Relaxed structures from a DFT study of the gas-phase reaction Hf(CH3)2Cp2 + SiF(OH)(OSiH3)2 → Hf(OSiF(OSiH3)2)(CH3)2Cp + CpH; second reactant: a molecular model of a silanol beside a fluoride, surface modeled: silica

They can include metastable forms and fragments. Learned potentials proposed many of the starting structures.

The reactants' complex (12 C, 1 F, 23 H, 1 Hf, 3 O and 3 Si atoms, singlet), relaxed in ωB97X-D3(BJ):
43
pbc="F F F"
Hf 0.418 -1.456 0.912
C 0.323 -3.54 1.795
H -0.254 -3.542 2.737
H 1.316 -3.965 2.029
H -0.172 -4.246 1.106
C -1.831 -1.147 0.774
H -2.362 -1.053 -0.188
H -2.036 -2.19 1.1
H -2.346 -0.509 1.511
C 0.167 -1.219 -1.593
H -0.714 -0.722 -1.993
C 0.296 -2.604 -1.331
H -0.478 -3.357 -1.477
C 1.601 -2.838 -0.829
H 2.006 -3.802 -0.528
C 2.269 -1.593 -0.754
H 3.291 -1.433 -0.414
C 1.379 -0.587 -1.225
H 1.601 0.476 -1.305
C 0.156 -0.447 3.201
H -0.746 -0.691 3.761
C 1.371 -1.172 3.225
H 1.572 -2.064 3.815
C 2.267 -0.554 2.318
H 3.288 -0.874 2.112
C 1.612 0.577 1.755
H 2.031 1.278 1.035
C 0.311 0.642 2.303
H -0.444 1.389 2.062
O -1.754 1.769 -0.16
H -1.625 0.828 0.04
Si -0.82 2.564 -1.209
F 0.664 2.718 -0.63
O -1.424 4.043 -1.399
Si -2.672 4.933 -0.795
H -2.583 6.284 -1.397
H -3.966 4.305 -1.157
H -2.56 5.032 0.682
O -0.687 1.791 -2.618
Si 0.192 1.756 -4.008
H -0.055 0.453 -4.667
H 1.636 1.904 -3.697
H -0.239 2.864 -4.897
